Relaxed surfaces of MgAsK (P4/nmm)

Miller indices refer to the conventional cell with roughly a = 4.5 Å, c = 7.7 Å. A slab's termination, or an adsorbate's site, needn't be the most stable one. Unless it was free, the lattice is the bulk crystal's, which may come from another functional.

A (001) slab (4 As, 4 K and 4 Mg atoms), relaxed in r2SCAN+rVV10:
12
Lattice="4.5307 0 0 0 4.5307 0 0 0 28.7957" pbc="T T F"
K 3.398 3.398 7.797
As 1.133 1.133 9.065
Mg 3.398 1.133 10.548
Mg 1.133 3.398 10.548
As 3.398 3.398 12.025
K 1.133 1.133 13.311
K 3.398 3.398 15.485
As 1.133 1.133 16.771
Mg 3.398 1.133 18.247
Mg 1.133 3.398 18.247
As 3.398 3.398 19.731
K 1.133 1.133 20.998

A (001) slab (6 As, 6 K and 6 Mg atoms), relaxed in r2SCAN+rVV10 with the first 6 atoms held:
18
Lattice="4.5307 0 0 0 4.5307 0 0 0 36.4954" pbc="T T F"
K 3.398 3.398 15.48
As 1.133 1.133 16.77
Mg 3.398 1.133 18.248
Mg 1.133 3.398 18.248
As 3.398 3.398 19.725
K 1.133 1.133 21.016
K 3.398 3.398 7.797
As 1.133 1.133 9.065
Mg 3.398 1.133 10.548
Mg 1.133 3.398 10.548
As 3.398 3.398 12.025
K 1.133 1.133 13.311
K 3.398 3.398 23.185
As 1.133 1.133 24.47
Mg 3.398 1.133 25.947
Mg 1.133 3.398 25.947
As 3.398 3.398 27.43
K 1.133 1.133 28.698
